Relaxed structures from a DFT study of an adlayer of atomic H on Ir(211)

They can include metastable forms and reference structures, such as a clean host or a free molecule. Learned potentials proposed many of the starting structures, and made any amorphous part.

A slab (H24Ir72), relaxed in rev-vdW-DF2 with the first 36 atoms held:
96
Lattice="10.5678 0 0 -2.1136 10.3543 0 0 0 22.5" pbc="T T F"
Ir 9.511 0.863 6
Ir 7.397 2.589 6
Ir 5.284 4.314 6
Ir 3.17 6.04 6
Ir 1.057 7.766 6
Ir -1.057 9.492 6
Ir 3.523 0 6.788
Ir 1.409 1.726 6.788
Ir -0.705 3.451 6.788
Ir 7.75 5.177 6.788
Ir 5.636 6.903 6.788
Ir 3.523 8.629 6.788
Ir 5.988 0.863 7.575
Ir 3.875 2.589 7.575
Ir 1.761 4.314 7.575
Ir -0.352 6.04 7.575
Ir 8.102 7.766 7.575
Ir 5.988 9.492 7.575
Ir 0 0 8.363
Ir 8.454 1.726 8.363
Ir 6.341 3.451 8.363
Ir 4.227 5.177 8.363
Ir 2.114 6.903 8.363
Ir 0 8.629 8.363
Ir 2.466 0.863 9.151
Ir 0.352 2.589 9.151
Ir 8.806 4.314 9.151
Ir 6.693 6.04 9.151
Ir 4.579 7.766 9.151
Ir 2.466 9.492 9.151
Ir 7.045 0 9.938
Ir 4.932 1.726 9.938
Ir 2.818 3.451 9.938
Ir 0.705 5.177 9.938
Ir -1.409 6.903 9.938
Ir 7.045 8.629 9.938
Ir 9.496 0.842 10.702
Ir 7.391 2.579 10.695
Ir 5.278 4.301 10.692
Ir 3.159 6.028 10.692
Ir 1.044 7.756 10.695
Ir -1.073 9.472 10.703
Ir 1.395 1.706 11.499
Ir 9.854 3.438 11.495
Ir 7.747 5.161 11.486
Ir 5.626 6.893 11.473
Ir 3.506 8.619 11.475
Ir 1.391 10.339 11.497
Ir 5.978 0.865 12.291
Ir 3.868 2.579 12.292
Ir 1.765 4.305 12.292
Ir -0.347 6.032 12.305
Ir 8.106 7.76 12.313
Ir 5.989 9.493 12.301
Ir 8.466 1.742 13.048
Ir 0.012 0.013 13.06
Ir 6.347 3.474 13.059
Ir 4.247 5.194 13.068
Ir 2.144 6.915 13.057
Ir 0.016 8.639 13.054
Ir 2.452 0.839 13.826
Ir 0.344 2.565 13.825
Ir 6.655 6.014 13.802
Ir 4.556 7.745 13.778
Ir 2.456 9.461 13.823
Ir 8.79 4.261 13.867
Ir 0.697 5.126 14.646
Ir 4.877 10.309 14.642
H 8.12 1.355 14.709
Ir 4.891 1.677 14.656
H 6.029 3.086 14.728
Ir 2.79 3.399 14.652
H 3.942 4.804 14.737
H 1.863 6.506 14.727
Ir -1.367 6.921 14.72
Ir 7.048 8.665 14.731
H -0.248 8.252 14.792
H 8.125 10.034 14.795
H 8.026 5.504 15.025
H 5.911 7.23 15.047
H 2.073 0.368 15.309
H -0.016 2.083 15.309
H 8.541 3.594 15.297
H 2.074 8.989 15.305
H 8.495 8.235 15.614
H 6.259 1.196 15.682
H 4.16 2.927 15.679
H 2.064 4.659 15.674
H 0.066 6.372 15.665
H 6.206 9.953 15.681
H 4.371 1.041 16.019
H 2.275 2.773 16.022
H 0.174 4.508 16.018
H 4.343 9.614 15.974
H 9.044 6.723 16.299
H 6.92 8.498 16.316

A slab (H24Ir72), relaxed in rev-vdW-DF2 with the first 36 atoms held:
96
Lattice="10.5678 0 0 -2.1136 10.3543 0 0 0 22.5" pbc="T T F"
Ir 9.511 0.863 6
Ir 7.397 2.589 6
Ir 5.284 4.314 6
Ir 3.17 6.04 6
Ir 1.057 7.766 6
Ir -1.057 9.492 6
Ir 3.523 0 6.788
Ir 1.409 1.726 6.788
Ir -0.705 3.451 6.788
Ir 7.75 5.177 6.788
Ir 5.636 6.903 6.788
Ir 3.523 8.629 6.788
Ir 5.988 0.863 7.575
Ir 3.875 2.589 7.575
Ir 1.761 4.314 7.575
Ir -0.352 6.04 7.575
Ir 8.102 7.766 7.575
Ir 5.988 9.492 7.575
Ir 0 0 8.363
Ir 8.454 1.726 8.363
Ir 6.341 3.451 8.363
Ir 4.227 5.177 8.363
Ir 2.114 6.903 8.363
Ir 0 8.629 8.363
Ir 2.466 0.863 9.151
Ir 0.352 2.589 9.151
Ir 8.806 4.314 9.151
Ir 6.693 6.04 9.151
Ir 4.579 7.766 9.151
Ir 2.466 9.492 9.151
Ir 7.045 0 9.938
Ir 4.932 1.726 9.938
Ir 2.818 3.451 9.938
Ir 0.705 5.177 9.938
Ir -1.409 6.903 9.938
Ir 7.045 8.629 9.938
Ir 9.504 0.854 10.699
Ir 7.39 2.579 10.699
Ir 5.277 4.305 10.699
Ir 3.162 6.031 10.699
Ir 1.049 7.756 10.699
Ir -1.064 9.482 10.699
Ir 1.396 1.71 11.5
Ir 9.851 3.436 11.5
Ir 7.737 5.162 11.5
Ir 5.623 6.888 11.5
Ir 3.511 8.613 11.5
Ir 1.396 10.339 11.5
Ir 5.983 0.855 12.296
Ir 3.869 2.581 12.296
Ir 1.755 4.306 12.296
Ir -0.359 6.032 12.296
Ir 8.095 7.758 12.296
Ir 5.981 9.483 12.296
Ir 0.01 0.012 13.056
Ir 8.464 1.738 13.056
Ir 6.35 3.463 13.056
Ir 4.237 5.189 13.056
Ir 2.123 6.915 13.056
Ir 0.009 8.64 13.056
Ir 2.449 0.843 13.827
Ir 0.336 2.568 13.827
Ir 8.79 4.294 13.828
Ir 6.676 6.019 13.827
Ir 4.563 7.745 13.827
Ir 2.449 9.471 13.827
H 8.147 1.349 14.729
Ir 4.894 1.679 14.654
H 6.035 3.076 14.728
Ir 2.78 3.405 14.655
H 3.919 4.801 14.729
Ir 0.666 5.13 14.655
H 1.806 6.527 14.728
Ir 9.121 6.856 14.655
H -0.307 8.253 14.728
Ir 7.006 8.581 14.655
H 8.148 9.98 14.728
Ir 4.894 10.307 14.655
H 2.069 0.377 15.311
H -0.044 2.102 15.311
H 8.41 3.829 15.312
H 6.296 5.554 15.311
H 4.182 7.279 15.311
H 2.069 9.006 15.311
H 6.273 1.21 15.67
H 4.158 2.938 15.67
H 2.045 4.662 15.67
H -0.067 6.388 15.67
H 8.387 8.111 15.671
H 6.27 9.839 15.671
H 4.387 1.061 16.032
H 2.275 2.786 16.033
H 0.16 4.51 16.032
H 8.616 6.238 16.034
H 6.502 7.962 16.032
H 4.387 9.688 16.032

A slab (H24Ir72), relaxed in rev-vdW-DF2 with the first 36 atoms held:
96
Lattice="10.5678 0 0 -2.1136 10.3543 0 0 0 22.5" pbc="T T F"
Ir 9.511 0.863 6
Ir 7.397 2.589 6
Ir 5.284 4.314 6
Ir 3.17 6.04 6
Ir 1.057 7.766 6
Ir -1.057 9.492 6
Ir 3.523 0 6.788
Ir 1.409 1.726 6.788
Ir -0.705 3.451 6.788
Ir 7.75 5.177 6.788
Ir 5.636 6.903 6.788
Ir 3.523 8.629 6.788
Ir 5.988 0.863 7.575
Ir 3.875 2.589 7.575
Ir 1.761 4.314 7.575
Ir -0.352 6.04 7.575
Ir 8.102 7.766 7.575
Ir 5.988 9.492 7.575
Ir 0 0 8.363
Ir 8.454 1.726 8.363
Ir 6.341 3.451 8.363
Ir 4.227 5.177 8.363
Ir 2.114 6.903 8.363
Ir 0 8.629 8.363
Ir 2.466 0.863 9.151
Ir 0.352 2.589 9.151
Ir 8.806 4.314 9.151
Ir 6.693 6.04 9.151
Ir 4.579 7.766 9.151
Ir 2.466 9.492 9.151
Ir 7.045 0 9.938
Ir 4.932 1.726 9.938
Ir 2.818 3.451 9.938
Ir 0.705 5.177 9.938
Ir -1.409 6.903 9.938
Ir 7.045 8.629 9.938
Ir 9.5 0.847 10.691
Ir 7.379 2.565 10.692
Ir 5.264 4.293 10.694
Ir 3.153 6.021 10.696
Ir 1.042 7.742 10.694
Ir -1.077 9.47 10.691
Ir 1.4 1.713 11.469
Ir 9.853 3.438 11.468
Ir 7.737 5.164 11.459
Ir 5.619 6.894 11.485
Ir 3.518 8.611 11.486
Ir 1.403 10.345 11.463
Ir 5.997 0.866 12.308
Ir 3.881 2.593 12.307
Ir 1.76 4.321 12.308
Ir -0.342 6.042 12.292
Ir 8.098 7.781 12.293
Ir 5.992 9.487 12.314
Ir 0.023 0.027 13.062
Ir 8.477 1.75 13.055
Ir 6.369 3.482 13.069
Ir 4.25 5.189 13.052
Ir 2.118 6.931 13.061
Ir 0.019 8.656 13.051
Ir 2.439 0.829 13.798
Ir 0.322 2.555 13.803
Ir 8.777 4.297 13.77
Ir 6.699 5.997 13.774
Ir 2.422 9.475 13.798
Ir 4.52 7.69 13.915
Ir 9.115 6.845 14.623
Ir 7.084 0.041 14.71
Ir 4.956 1.755 14.717
Ir 2.831 3.479 14.712
Ir 0.697 5.208 14.732
H -0.301 8.256 14.703
Ir 7.099 8.644 14.727
H 8.195 1.402 14.781
H 6.063 3.122 14.79
H 3.959 4.807 14.776
H 1.742 6.599 14.791
H 8.238 9.974 14.795
H 3.762 0.306 15.032
H 1.639 2.015 15.021
H -0.449 3.749 15.028
H 5.934 7.266 15.04
H 3.812 8.997 15.032
H 3.994 7.051 15.281
H 6.398 1.359 15.623
H 4.251 3.059 15.639
H 2.151 4.809 15.611
H 6.405 9.977 15.612
H -0.158 6.476 15.701
H 8.511 8.068 15.687
H 8.491 6.096 15.891
H 4.767 1.512 16.287
H 2.626 3.244 16.281
H 0.551 5.008 16.313
H 6.93 8.466 16.308
H 4.795 10.16 16.283

A slab (H24Ir72), relaxed in rev-vdW-DF2 with the first 36 atoms held:
96
Lattice="10.5678 0 0 -2.1136 10.3543 0 0 0 22.5" pbc="T T F"
Ir 9.511 0.863 6
Ir 7.397 2.589 6
Ir 5.284 4.314 6
Ir 3.17 6.04 6
Ir 1.057 7.766 6
Ir -1.057 9.492 6
Ir 3.523 0 6.788
Ir 1.409 1.726 6.788
Ir -0.705 3.451 6.788
Ir 7.75 5.177 6.788
Ir 5.636 6.903 6.788
Ir 3.523 8.629 6.788
Ir 5.988 0.863 7.575
Ir 3.875 2.589 7.575
Ir 1.761 4.314 7.575
Ir -0.352 6.04 7.575
Ir 8.102 7.766 7.575
Ir 5.988 9.492 7.575
Ir 0 0 8.363
Ir 8.454 1.726 8.363
Ir 6.341 3.451 8.363
Ir 4.227 5.177 8.363
Ir 2.114 6.903 8.363
Ir 0 8.629 8.363
Ir 2.466 0.863 9.151
Ir 0.352 2.589 9.151
Ir 8.806 4.314 9.151
Ir 6.693 6.04 9.151
Ir 4.579 7.766 9.151
Ir 2.466 9.492 9.151
Ir 7.045 0 9.938
Ir 4.932 1.726 9.938
Ir 2.818 3.451 9.938
Ir 0.705 5.177 9.938
Ir -1.409 6.903 9.938
Ir 7.045 8.629 9.938
Ir 9.505 0.858 10.695
Ir 7.39 2.578 10.697
Ir 5.276 4.302 10.695
Ir 3.16 6.032 10.696
Ir 1.047 7.756 10.7
Ir -1.069 9.472 10.701
Ir 1.396 1.706 11.501
Ir 9.853 3.44 11.496
Ir 7.743 5.161 11.49
Ir 5.621 6.888 11.482
Ir 3.512 8.613 11.499
Ir 1.394 10.339 11.502
Ir 5.981 0.853 12.299
Ir 3.868 2.581 12.296
Ir 1.764 4.305 12.295
Ir -0.36 6.034 12.311
Ir 8.107 7.76 12.283
Ir 5.977 9.5 12.268
Ir 2.122 6.914 13.047
Ir 0.007 0.008 13.051
Ir 8.464 1.74 13.055
Ir 6.346 3.47 13.061
Ir 4.247 5.185 13.058
Ir 0.01 8.641 13.065
Ir 2.45 0.842 13.826
Ir 0.34 2.564 13.825
Ir 6.674 6.018 13.797
Ir 2.446 9.471 13.83
Ir 8.786 4.26 13.866
Ir 4.533 7.74 13.87
Ir 0.682 5.127 14.647
Ir 7.03 8.635 14.587
H 8.166 1.321 14.726
Ir 4.895 1.678 14.654
H 6.028 3.088 14.733
Ir 2.786 3.402 14.656
H 3.939 4.794 14.73
H 1.816 6.511 14.719
Ir -1.402 6.941 14.748
Ir 4.9 10.302 14.671
H -0.322 8.299 14.816
H 8.109 9.976 14.774
H 8.041 5.505 15.049
H 5.917 7.253 15.081
H 2.062 0.38 15.309
H -0.012 2.079 15.31
H 8.536 3.587 15.294
H 3.917 7.34 15.287
H 2.033 9.027 15.312
H 6.28 1.213 15.67
H 4.16 2.932 15.675
H 2.057 4.666 15.669
H 0.051 6.378 15.655
H 8.262 8.144 15.718
H 6.213 9.768 15.724
H 4.391 1.059 16.032
H 2.279 2.786 16.034
H 0.168 4.514 16.024
H 4.338 9.672 16.02
H 9.069 6.753 16.332

A slab (H26Ir72), relaxed in rev-vdW-DF2 with the first 36 atoms held:
98
Lattice="10.5678 0 0 -2.1136 10.3543 0 0 0 22.5" pbc="T T F"
Ir 9.511 0.863 6
Ir 7.397 2.589 6
Ir 5.284 4.314 6
Ir 3.17 6.04 6
Ir 1.057 7.766 6
Ir -1.057 9.492 6
Ir 3.523 0 6.788
Ir 1.409 1.726 6.788
Ir -0.705 3.451 6.788
Ir 7.75 5.177 6.788
Ir 5.636 6.903 6.788
Ir 3.523 8.629 6.788
Ir 5.988 0.863 7.575
Ir 3.875 2.589 7.575
Ir 1.761 4.314 7.575
Ir -0.352 6.04 7.575
Ir 8.102 7.766 7.575
Ir 5.988 9.492 7.575
Ir 0 0 8.363
Ir 8.454 1.726 8.363
Ir 6.341 3.451 8.363
Ir 4.227 5.177 8.363
Ir 2.114 6.903 8.363
Ir 0 8.629 8.363
Ir 2.466 0.863 9.151
Ir 0.352 2.589 9.151
Ir 8.806 4.314 9.151
Ir 6.693 6.04 9.151
Ir 4.579 7.766 9.151
Ir 2.466 9.492 9.151
Ir 7.045 0 9.938
Ir 4.932 1.726 9.938
Ir 2.818 3.451 9.938
Ir 0.705 5.177 9.938
Ir -1.409 6.903 9.938
Ir 7.045 8.629 9.938
Ir 9.505 0.852 10.694
Ir 7.379 2.572 10.698
Ir 5.278 4.306 10.694
Ir 3.166 6.027 10.69
Ir 1.044 7.755 10.691
Ir -1.068 9.484 10.694
Ir 1.398 1.71 11.494
Ir 9.849 3.441 11.488
Ir 7.738 5.163 11.504
Ir 5.629 6.889 11.497
Ir 3.516 8.614 11.468
Ir 1.397 10.343 11.486
Ir 5.977 0.87 12.291
Ir 3.865 2.58 12.3
Ir 1.756 4.313 12.285
Ir -0.36 6.035 12.299
Ir 8.096 7.758 12.312
Ir 5.993 9.483 12.297
Ir 0.012 0.016 13.046
Ir 8.466 1.742 13.04
Ir 4.227 5.191 13.039
Ir 2.122 6.933 13.05
Ir 6.347 3.459 13.053
Ir 0.017 8.641 13.05
Ir 0.333 2.57 13.821
Ir 2.455 9.463 13.774
Ir 2.416 0.826 13.866
Ir 8.801 4.256 13.85
Ir 6.634 5.978 13.893
Ir 4.511 7.756 13.851
Ir 2.774 3.417 14.641
Ir 0.683 5.13 14.641
Ir 4.885 10.321 14.626
H 8.147 1.343 14.703
Ir 4.942 1.743 14.733
H 3.877 4.827 14.71
H 1.813 6.526 14.717
Ir -1.357 6.938 14.716
Ir 7.063 8.684 14.717
H 6.056 3.072 14.795
H -0.221 8.256 14.795
H 8.113 10.057 14.79
H 3.777 0.339 15.038
H 8.056 5.541 15.029
H 5.909 7.273 15.025
H 1.808 0.454 15.296
H -0.051 2.115 15.307
H 8.515 3.611 15.286
H 6.113 5.342 15.263
H 3.919 7.368 15.287
H 8.513 8.275 15.596
H 6.382 1.208 15.662
H 4.12 3.044 15.66
H 2.054 4.672 15.67
H 0.054 6.374 15.669
H 6.221 9.946 15.671
H 2.267 2.783 16.012
H 0.159 4.5 16.007
H 4.324 9.665 15.968
H 4.798 1.579 16.317
H 9.034 6.742 16.294
H 6.906 8.466 16.295

A slab (H26Ir72), relaxed in rev-vdW-DF2 with the first 36 atoms held:
98
Lattice="10.5678 0 0 -2.1136 10.3543 0 0 0 22.5" pbc="T T F"
Ir 9.511 0.863 6
Ir 7.397 2.589 6
Ir 5.284 4.314 6
Ir 3.17 6.04 6
Ir 1.057 7.766 6
Ir -1.057 9.492 6
Ir 3.523 0 6.788
Ir 1.409 1.726 6.788
Ir -0.705 3.451 6.788
Ir 7.75 5.177 6.788
Ir 5.636 6.903 6.788
Ir 3.523 8.629 6.788
Ir 5.988 0.863 7.575
Ir 3.875 2.589 7.575
Ir 1.761 4.314 7.575
Ir -0.352 6.04 7.575
Ir 8.102 7.766 7.575
Ir 5.988 9.492 7.575
Ir 0 0 8.363
Ir 8.454 1.726 8.363
Ir 6.341 3.451 8.363
Ir 4.227 5.177 8.363
Ir 2.114 6.903 8.363
Ir 0 8.629 8.363
Ir 2.466 0.863 9.151
Ir 0.352 2.589 9.151
Ir 8.806 4.314 9.151
Ir 6.693 6.04 9.151
Ir 4.579 7.766 9.151
Ir 2.466 9.492 9.151
Ir 7.045 0 9.938
Ir 4.932 1.726 9.938
Ir 2.818 3.451 9.938
Ir 0.705 5.177 9.938
Ir -1.409 6.903 9.938
Ir 7.045 8.629 9.938
Ir 9.504 0.852 10.695
Ir 7.389 2.581 10.694
Ir 5.278 4.307 10.694
Ir 3.165 6.03 10.694
Ir 1.048 7.756 10.695
Ir -1.065 9.482 10.696
Ir 1.396 1.71 11.496
Ir 9.852 3.439 11.491
Ir 7.739 5.166 11.502
Ir 5.628 6.89 11.502
Ir 3.513 8.615 11.491
Ir 1.396 10.339 11.496
Ir 5.979 0.858 12.288
Ir 3.866 2.578 12.29
Ir 1.759 4.304 12.288
Ir -0.357 6.035 12.302
Ir 8.097 7.759 12.313
Ir 5.985 9.486 12.302
Ir 0.012 0.015 13.047
Ir 8.466 1.74 13.045
Ir 6.349 3.457 13.046
Ir 4.231 5.186 13.046
Ir 2.126 6.917 13.045
Ir 0.012 8.643 13.047
Ir 2.447 0.839 13.822
Ir 0.34 2.563 13.823
Ir 2.443 9.474 13.823
Ir 8.805 4.254 13.853
Ir 6.641 5.977 13.89
Ir 4.521 7.752 13.853
Ir 0.691 5.123 14.643
Ir 4.882 10.33 14.643
H 8.125 1.365 14.715
Ir 4.885 1.678 14.653
H 6.035 3.057 14.716
Ir 2.781 3.396 14.653
H 3.902 4.799 14.716
H 1.827 6.508 14.715
Ir -1.353 6.937 14.716
Ir 7.067 8.69 14.716
H -0.235 8.263 14.793
H 8.143 10.051 14.793
H 8.06 5.536 15.029
H 5.926 7.279 15.029
H 2.066 0.373 15.307
H -0.022 2.086 15.307
H 8.523 3.611 15.29
H 6.119 5.337 15.258
H 3.947 7.347 15.29
H 2.049 9.024 15.307
H 8.507 8.262 15.605
H 6.265 1.222 15.673
H 4.158 2.935 15.673
H 2.058 4.657 15.673
H 0.066 6.379 15.662
H 6.237 9.97 15.662
H 4.373 1.052 16.024
H 2.27 2.769 16.024
H 0.166 4.505 16.015
H 4.381 9.692 16.015
H 9.043 6.744 16.295
H 6.912 8.483 16.295

A slab (H26Ir72), relaxed in rev-vdW-DF2 with the first 36 atoms held:
98
Lattice="10.5678 0 0 -2.1136 10.3543 0 0 0 22.5" pbc="T T F"
Ir 9.511 0.863 6
Ir 7.397 2.589 6
Ir 5.284 4.314 6
Ir 3.17 6.04 6
Ir 1.057 7.766 6
Ir -1.057 9.492 6
Ir 3.523 0 6.788
Ir 1.409 1.726 6.788
Ir -0.705 3.451 6.788
Ir 7.75 5.177 6.788
Ir 5.636 6.903 6.788
Ir 3.523 8.629 6.788
Ir 5.988 0.863 7.575
Ir 3.875 2.589 7.575
Ir 1.761 4.314 7.575
Ir -0.352 6.04 7.575
Ir 8.102 7.766 7.575
Ir 5.988 9.492 7.575
Ir 0 0 8.363
Ir 8.454 1.726 8.363
Ir 6.341 3.451 8.363
Ir 4.227 5.177 8.363
Ir 2.114 6.903 8.363
Ir 0 8.629 8.363
Ir 2.466 0.863 9.151
Ir 0.352 2.589 9.151
Ir 8.806 4.314 9.151
Ir 6.693 6.04 9.151
Ir 4.579 7.766 9.151
Ir 2.466 9.492 9.151
Ir 7.045 0 9.938
Ir 4.932 1.726 9.938
Ir 2.818 3.451 9.938
Ir 0.705 5.177 9.938
Ir -1.409 6.903 9.938
Ir 7.045 8.629 9.938
Ir 9.502 0.848 10.686
Ir 7.384 2.578 10.688
Ir 5.269 4.298 10.696
Ir 3.156 6.022 10.698
Ir 1.043 7.745 10.696
Ir -1.066 9.478 10.69
Ir 1.402 1.714 11.466
Ir 9.854 3.442 11.463
Ir 7.734 5.172 11.484
Ir 5.626 6.888 11.502
Ir 3.511 8.615 11.491
Ir 1.405 10.337 11.483
Ir 5.988 0.86 12.296
Ir 3.883 2.583 12.303
Ir 1.763 4.316 12.303
Ir -0.356 6.048 12.305
Ir 8.091 7.769 12.31
Ir 5.991 9.488 12.297
Ir 8.476 1.747 13.047
Ir 4.236 5.187 13.043
Ir 2.127 6.922 13.049
Ir 0.006 8.657 13.047
Ir 0.018 0.029 13.054
Ir 6.369 3.459 13.053
Ir 2.426 0.841 13.796
Ir 0.323 2.554 13.797
Ir 8.798 4.265 13.796
Ir 6.649 5.961 13.901
Ir 4.53 7.746 13.854
Ir 2.437 9.445 13.864
Ir 4.906 10.326 14.633
H 8.161 1.372 14.716
Ir 4.965 1.742 14.72
Ir 2.84 3.468 14.714
Ir 0.72 5.196 14.715
Ir -1.377 6.947 14.711
Ir 7.068 8.691 14.716
H 6.108 3.051 14.787
H 3.919 4.829 14.771
H 1.823 6.534 14.771
H -0.277 8.308 14.776
H 8.152 10.062 14.793
H 3.773 0.326 15.019
H 1.638 2.013 15.028
H -0.47 3.723 15.03
H 8.053 5.522 15.032
H 5.935 7.274 15.024
H 6.109 5.341 15.27
H 3.983 7.317 15.294
H 2.16 8.797 15.299
H 4.289 3.076 15.611
H 2.141 4.778 15.637
H 0.053 6.537 15.618
H 8.499 8.276 15.616
H 6.398 1.201 15.671
H 6.256 9.982 15.661
H 4.391 9.684 15.997
H 4.788 1.524 16.295
H 2.654 3.224 16.284
H 0.512 4.954 16.283
H 8.994 6.725 16.283
H 6.892 8.468 16.291

A slab (H26Ir72), relaxed in rev-vdW-DF2 with the first 36 atoms held:
98
Lattice="10.5678 0 0 -2.1136 10.3543 0 0 0 22.5" pbc="T T F"
Ir 9.511 0.863 6
Ir 7.397 2.589 6
Ir 5.284 4.314 6
Ir 3.17 6.04 6
Ir 1.057 7.766 6
Ir -1.057 9.492 6
Ir 3.523 0 6.788
Ir 1.409 1.726 6.788
Ir -0.705 3.451 6.788
Ir 7.75 5.177 6.788
Ir 5.636 6.903 6.788
Ir 3.523 8.629 6.788
Ir 5.988 0.863 7.575
Ir 3.875 2.589 7.575
Ir 1.761 4.314 7.575
Ir -0.352 6.04 7.575
Ir 8.102 7.766 7.575
Ir 5.988 9.492 7.575
Ir 0 0 8.363
Ir 8.454 1.726 8.363
Ir 6.341 3.451 8.363
Ir 4.227 5.177 8.363
Ir 2.114 6.903 8.363
Ir 0 8.629 8.363
Ir 2.466 0.863 9.151
Ir 0.352 2.589 9.151
Ir 8.806 4.314 9.151
Ir 6.693 6.04 9.151
Ir 4.579 7.766 9.151
Ir 2.466 9.492 9.151
Ir 7.045 0 9.938
Ir 4.932 1.726 9.938
Ir 2.818 3.451 9.938
Ir 0.705 5.177 9.938
Ir -1.409 6.903 9.938
Ir 7.045 8.629 9.938
Ir 9.499 0.851 10.688
Ir 7.388 2.578 10.691
Ir 5.269 4.294 10.695
Ir 3.152 6.024 10.696
Ir 1.05 7.754 10.694
Ir -1.071 9.47 10.693
Ir 1.401 1.714 11.464
Ir 9.85 3.448 11.479
Ir 7.745 5.164 11.484
Ir 5.622 6.891 11.48
Ir 3.514 8.616 11.492
Ir 1.403 10.34 11.482
Ir 5.987 0.863 12.298
Ir 3.881 2.582 12.301
Ir 1.762 4.318 12.304
Ir -0.354 6.042 12.309
Ir 8.097 7.77 12.302
Ir 5.988 9.487 12.297
Ir 8.479 1.735 13.041
Ir 2.129 6.922 13.043
Ir 0.006 8.656 13.046
Ir 0.019 0.026 13.06
Ir 6.349 3.476 13.053
Ir 4.25 5.189 13.052
Ir 2.428 0.839 13.794
Ir 0.338 2.544 13.796
Ir 6.665 6.012 13.792
Ir 8.748 4.235 13.91
Ir 4.536 7.729 13.863
Ir 2.437 9.442 13.863
Ir 4.904 10.319 14.634
H 8.174 1.332 14.707
Ir 4.963 1.741 14.72
Ir 2.847 3.474 14.714
Ir 0.735 5.207 14.71
Ir -1.385 6.951 14.71
Ir 7.059 8.671 14.72
H 6.057 3.091 14.786
H 3.963 4.819 14.78
H 1.834 6.553 14.766
H -0.285 8.314 14.774
H 8.142 10.044 14.793
H 3.778 0.323 15.018
H 1.658 2.027 15.035
H -0.411 3.784 15.032
H 8.04 5.541 15.036
H 5.91 7.24 15.028
H 8.225 3.594 15.275
H 3.961 7.322 15.298
H 2.157 8.799 15.299
H 4.272 3.051 15.636
H 2.166 4.809 15.62
H 0.049 6.531 15.616
H 8.5 8.273 15.62
H 6.407 1.215 15.658
H 6.235 9.963 15.671
H 4.38 9.686 15.999
H 4.792 1.511 16.294
H 2.654 3.246 16.285
H 0.533 4.974 16.28
H 9.002 6.719 16.282
H 6.886 8.464 16.297
